Relaxed structures from a DFT study of CF3 adsorbed on Rh(111) precovered with 4.0 CO per nm²

They can include metastable forms and reference structures, such as a clean host or a free molecule. Learned potentials proposed many of the starting structures, and made any amorphous part.

A slab (C5F3O4Rh64), relaxed in rev-vdW-DF2 with the first 32 atoms held:
76
Lattice="10.7803 0 0 -5.3901 9.336 0 0 0 22.5" pbc="T T F"
Rh 0 1.556 6
Rh 2.695 1.556 6
Rh 5.39 1.556 6
Rh 8.085 1.556 6
Rh -1.347 3.89 6
Rh 1.347 3.89 6
Rh 4.043 3.89 6
Rh 6.738 3.89 6
Rh -2.695 6.224 6
Rh 0 6.224 6
Rh 2.695 6.224 6
Rh 5.39 6.224 6
Rh -4.043 8.558 6
Rh -1.348 8.558 6
Rh 1.348 8.558 6
Rh 4.043 8.558 6
Rh 1.347 0.778 8.2
Rh 4.043 0.778 8.2
Rh 6.738 0.778 8.2
Rh 9.433 0.778 8.2
Rh 0 3.112 8.2
Rh 2.695 3.112 8.2
Rh 5.39 3.112 8.2
Rh 8.085 3.112 8.2
Rh -1.347 5.446 8.2
Rh 1.347 5.446 8.2
Rh 4.043 5.446 8.2
Rh 6.738 5.446 8.2
Rh -2.695 7.78 8.2
Rh 0 7.78 8.2
Rh 2.695 7.78 8.2
Rh 5.39 7.78 8.2
Rh 5.388 9.333 10.35
Rh 2.7 0.007 10.367
Rh 8.086 0.004 10.366
Rh 1.342 2.339 10.37
Rh 4.039 2.335 10.375
Rh 6.738 2.334 10.37
Rh 9.424 2.334 10.369
Rh -0.002 4.662 10.358
Rh 2.688 4.659 10.358
Rh 5.396 4.659 10.36
Rh 8.082 4.666 10.356
Rh -4.049 7.011 10.37
Rh -1.353 7.018 10.359
Rh 1.343 7.006 10.373
Rh 4.036 7.017 10.36
Rh -0.009 9.334 10.352
Rh -1.385 3.923 12.522
Rh 6.752 3.887 12.507
Rh -1.359 8.573 12.506
Rh 4.037 8.588 12.511
Rh -0.025 1.545 12.575
Rh 5.407 1.549 12.597
Rh 1.312 3.913 12.583
Rh 4.054 3.938 12.589
Rh -2.678 6.216 12.597
Rh -0.03 6.219 12.598
Rh 2.712 6.213 12.598
Rh 5.358 6.217 12.591
Rh -4.051 8.569 12.589
Rh 1.336 8.587 12.585
Rh 2.687 1.56 12.695
Rh 8.082 1.556 12.665
C 1.206 2.364 13.993
C 4.149 2.37 13.993
C -4.043 7.006 13.953
C 1.347 6.999 13.952
C 8.173 1.511 14.709
O 1.342 7.019 15.136
O 6.726 7.005 15.138
F 9.055 0.569 15.174
O 1.132 2.423 15.171
O 4.205 2.452 15.17
F 8.587 2.706 15.23
F 6.981 1.23 15.299

A slab (C5F3O4Rh64), relaxed in rev-vdW-DF2 with the first 32 atoms held:
76
Lattice="10.7803 0 0 -5.3901 9.336 0 0 0 22.5" pbc="T T F"
Rh 0 1.556 6
Rh 2.695 1.556 6
Rh 5.39 1.556 6
Rh 8.085 1.556 6
Rh -1.347 3.89 6
Rh 1.347 3.89 6
Rh 4.043 3.89 6
Rh 6.738 3.89 6
Rh -2.695 6.224 6
Rh 0 6.224 6
Rh 2.695 6.224 6
Rh 5.39 6.224 6
Rh -4.043 8.558 6
Rh -1.348 8.558 6
Rh 1.348 8.558 6
Rh 4.043 8.558 6
Rh 1.347 0.778 8.2
Rh 4.043 0.778 8.2
Rh 6.738 0.778 8.2
Rh 9.433 0.778 8.2
Rh 0 3.112 8.2
Rh 2.695 3.112 8.2
Rh 5.39 3.112 8.2
Rh 8.085 3.112 8.2
Rh -1.347 5.446 8.2
Rh 1.347 5.446 8.2
Rh 4.043 5.446 8.2
Rh 6.738 5.446 8.2
Rh -2.695 7.78 8.2
Rh 0 7.78 8.2
Rh 2.695 7.78 8.2
Rh 5.39 7.78 8.2
Rh 5.389 -0.001 10.371
Rh 8.088 -0.001 10.359
Rh 1.349 2.34 10.364
Rh 4.038 2.33 10.374
Rh 6.728 2.336 10.367
Rh 9.426 2.337 10.372
Rh -0.004 4.668 10.353
Rh 2.688 4.678 10.372
Rh 5.389 4.674 10.358
Rh 8.08 4.667 10.363
Rh -4.049 7.02 10.379
Rh -1.347 7.007 10.368
Rh 1.342 7.009 10.373
Rh 4.03 7.002 10.376
Rh -2.705 9.328 10.37
Rh 5.38 9.334 10.368
Rh 2.686 1.572 12.522
Rh 1.352 3.901 12.517
Rh 4.037 3.888 12.516
Rh 6.697 3.914 12.521
Rh 5.393 6.217 12.521
Rh 4.019 8.546 12.515
Rh 1.359 8.59 12.518
Rh 0.01 1.568 12.602
Rh 8.047 1.551 12.589
Rh -1.361 3.898 12.586
Rh -2.722 6.207 12.593
Rh 0.005 6.204 12.599
Rh -1.352 8.587 12.583
Rh 5.377 1.56 12.669
Rh 2.69 6.225 12.708
Rh -4.078 8.578 12.695
C 9.416 2.336 13.95
C -1.327 6.986 13.943
C 2.647 6.24 14.55
C -4.215 8.713 14.531
C 5.359 1.567 14.708
O 9.406 2.328 15.136
O -1.353 7.018 15.13
F 4.096 1.455 15.231
F 5.879 2.717 15.239
F 6.08 0.541 15.253
O 2.62 6.253 15.701
O -4.292 8.786 15.677

A slab (C5F3O4Rh64), relaxed in rev-vdW-DF2 with the first 32 atoms held:
76
Lattice="10.7803 0 0 -5.3901 9.336 0 0 0 22.5" pbc="T T F"
Rh 0 1.556 6
Rh 2.695 1.556 6
Rh 5.39 1.556 6
Rh 8.085 1.556 6
Rh -1.347 3.89 6
Rh 1.347 3.89 6
Rh 4.043 3.89 6
Rh 6.738 3.89 6
Rh -2.695 6.224 6
Rh 0 6.224 6
Rh 2.695 6.224 6
Rh 5.39 6.224 6
Rh -4.043 8.558 6
Rh -1.348 8.558 6
Rh 1.348 8.558 6
Rh 4.043 8.558 6
Rh 1.347 0.778 8.2
Rh 4.043 0.778 8.2
Rh 6.738 0.778 8.2
Rh 9.433 0.778 8.2
Rh 0 3.112 8.2
Rh 2.695 3.112 8.2
Rh 5.39 3.112 8.2
Rh 8.085 3.112 8.2
Rh -1.347 5.446 8.2
Rh 1.347 5.446 8.2
Rh 4.043 5.446 8.2
Rh 6.738 5.446 8.2
Rh -2.695 7.78 8.2
Rh 0 7.78 8.2
Rh 2.695 7.78 8.2
Rh 5.39 7.78 8.2
Rh -0.001 0.003 10.366
Rh 8.084 0.006 10.369
Rh -1.352 2.34 10.37
Rh 1.341 2.336 10.37
Rh 4.043 2.345 10.362
Rh 6.729 2.343 10.372
Rh -2.691 4.662 10.359
Rh -0.015 4.662 10.358
Rh 2.698 4.664 10.362
Rh 5.387 4.673 10.373
Rh -1.361 7.006 10.368
Rh 1.351 7.01 10.36
Rh 4.044 7.003 10.367
Rh 6.726 7.006 10.364
Rh -2.712 9.329 10.361
Rh 0.005 9.334 10.358
Rh -1.361 3.926 12.505
Rh 4.028 3.923 12.512
Rh 2.675 6.232 12.524
Rh -4.055 8.543 12.514
Rh 1.34 8.538 12.512
Rh 2.709 1.548 12.598
Rh 5.358 1.549 12.591
Rh 1.336 3.917 12.591
Rh 6.725 3.913 12.6
Rh -2.729 6.218 12.589
Rh 0.026 6.217 12.599
Rh -1.356 8.593 12.593
Rh 4.027 8.566 12.579
Rh -0.015 1.556 12.662
Rh 8.078 1.558 12.676
Rh 5.38 6.237 12.661
C -1.347 6.994 13.943
C 6.708 2.313 14.009
C 1.363 2.351 13.999
C 9.415 0.779 14.082
C 5.368 6.353 14.703
O -1.364 7.002 15.128
O 1.461 2.417 15.175
O 6.592 2.371 15.184
F 4.101 6.377 15.22
F 5.985 7.488 15.166
O 9.419 0.648 15.252
F 6.001 5.31 15.302

A slab (C5F3O4Rh64), relaxed in rev-vdW-DF2 with the first 32 atoms held:
76
Lattice="10.7803 0 0 -5.3901 9.336 0 0 0 22.5" pbc="T T F"
Rh 0 1.556 6
Rh 2.695 1.556 6
Rh 5.39 1.556 6
Rh 8.085 1.556 6
Rh -1.347 3.89 6
Rh 1.347 3.89 6
Rh 4.043 3.89 6
Rh 6.738 3.89 6
Rh -2.695 6.224 6
Rh 0 6.224 6
Rh 2.695 6.224 6
Rh 5.39 6.224 6
Rh -4.043 8.558 6
Rh -1.348 8.558 6
Rh 1.348 8.558 6
Rh 4.043 8.558 6
Rh 1.347 0.778 8.2
Rh 4.043 0.778 8.2
Rh 6.738 0.778 8.2
Rh 9.433 0.778 8.2
Rh 0 3.112 8.2
Rh 2.695 3.112 8.2
Rh 5.39 3.112 8.2
Rh 8.085 3.112 8.2
Rh -1.347 5.446 8.2
Rh 1.347 5.446 8.2
Rh 4.043 5.446 8.2
Rh 6.738 5.446 8.2
Rh -2.695 7.78 8.2
Rh 0 7.78 8.2
Rh 2.695 7.78 8.2
Rh 5.39 7.78 8.2
Rh 1.347 7.002 10.348
Rh 2.694 0 10.369
Rh 5.382 0.001 10.356
Rh 8.085 0.009 10.366
Rh 10.776 0 10.36
Rh 1.349 2.334 10.378
Rh 4.027 2.332 10.378
Rh 6.738 2.337 10.369
Rh 9.433 2.328 10.366
Rh -0.005 4.665 10.369
Rh 2.688 4.667 10.365
Rh 5.391 4.663 10.359
Rh 8.082 4.67 10.372
Rh -1.358 7.003 10.368
Rh 4.044 7.006 10.365
Rh 6.729 7.008 10.368
Rh -0.02 1.57 12.522
Rh 5.393 1.557 12.52
Rh 6.703 3.86 12.521
Rh 1.334 8.548 12.509
Rh -1.319 8.588 12.517
Rh 4.005 8.569 12.523
Rh -1.358 3.883 12.593
Rh 1.33 3.883 12.597
Rh 4.064 3.89 12.594
Rh 5.385 6.229 12.587
Rh -0.024 6.253 12.586
Rh 2.68 6.259 12.585
Rh -4.066 8.575 12.587
Rh 2.687 1.527 12.703
Rh 8.073 1.555 12.658
Rh -2.703 6.22 12.677
C 2.703 4.705 13.944
C -1.317 5.492 14.035
C 6.703 7.02 14.005
C 2.655 1.353 14.54
C 8.042 1.444 14.696
O 2.693 4.692 15.131
F 8.643 0.302 15.17
F 6.77 1.431 15.209
O -1.213 5.421 15.208
O 6.602 7.096 15.182
F 8.681 2.48 15.304
O 2.641 1.247 15.686

A slab (C5F3O4Rh64), relaxed in rev-vdW-DF2 with the first 32 atoms held:
76
Lattice="10.7803 0 0 -5.3901 9.336 0 0 0 22.5" pbc="T T F"
Rh 0 1.556 6
Rh 2.695 1.556 6
Rh 5.39 1.556 6
Rh 8.085 1.556 6
Rh -1.347 3.89 6
Rh 1.347 3.89 6
Rh 4.043 3.89 6
Rh 6.738 3.89 6
Rh -2.695 6.224 6
Rh 0 6.224 6
Rh 2.695 6.224 6
Rh 5.39 6.224 6
Rh -4.043 8.558 6
Rh -1.348 8.558 6
Rh 1.348 8.558 6
Rh 4.043 8.558 6
Rh 1.347 0.778 8.2
Rh 4.043 0.778 8.2
Rh 6.738 0.778 8.2
Rh 9.433 0.778 8.2
Rh 0 3.112 8.2
Rh 2.695 3.112 8.2
Rh 5.39 3.112 8.2
Rh 8.085 3.112 8.2
Rh -1.347 5.446 8.2
Rh 1.347 5.446 8.2
Rh 4.043 5.446 8.2
Rh 6.738 5.446 8.2
Rh -2.695 7.78 8.2
Rh 0 7.78 8.2
Rh 2.695 7.78 8.2
Rh 5.39 7.78 8.2
Rh 2.695 0.004 10.37
Rh 5.387 0.003 10.368
Rh 1.343 2.338 10.367
Rh 4.041 2.342 10.375
Rh 6.729 2.338 10.371
Rh 9.427 2.341 10.363
Rh 0 4.665 10.361
Rh 2.699 4.662 10.353
Rh 5.379 4.67 10.366
Rh 8.082 4.664 10.362
Rh -1.355 7.008 10.358
Rh 1.344 7.008 10.37
Rh 4.038 7.003 10.366
Rh 6.728 7.002 10.368
Rh -5.389 9.334 10.357
Rh 2.692 9.33 10.359
Rh -1.36 3.924 12.515
Rh 4.024 3.95 12.516
Rh -2.699 6.233 12.521
Rh -4.074 8.53 12.513
Rh 4.055 8.587 12.52
Rh 8.091 1.539 12.594
Rh -0.03 1.551 12.588
Rh 1.332 3.892 12.585
Rh 6.728 3.913 12.584
Rh -0.041 6.219 12.588
Rh 2.704 6.208 12.59
Rh -1.385 8.57 12.59
Rh 1.36 8.55 12.591
Rh 2.688 1.558 12.681
Rh 5.373 1.554 12.661
Rh 5.389 6.228 12.666
C 1.313 2.349 14.008
C 6.758 2.353 13.994
C 1.339 6.985 13.953
C 4.034 0.749 14.081
C 5.376 6.231 14.706
O 1.331 6.979 15.137
O 1.197 2.414 15.183
O 6.855 2.422 15.17
F 4.674 5.185 15.236
F 6.634 6.151 15.238
F 4.819 7.366 15.227
O 4.044 0.631 15.253
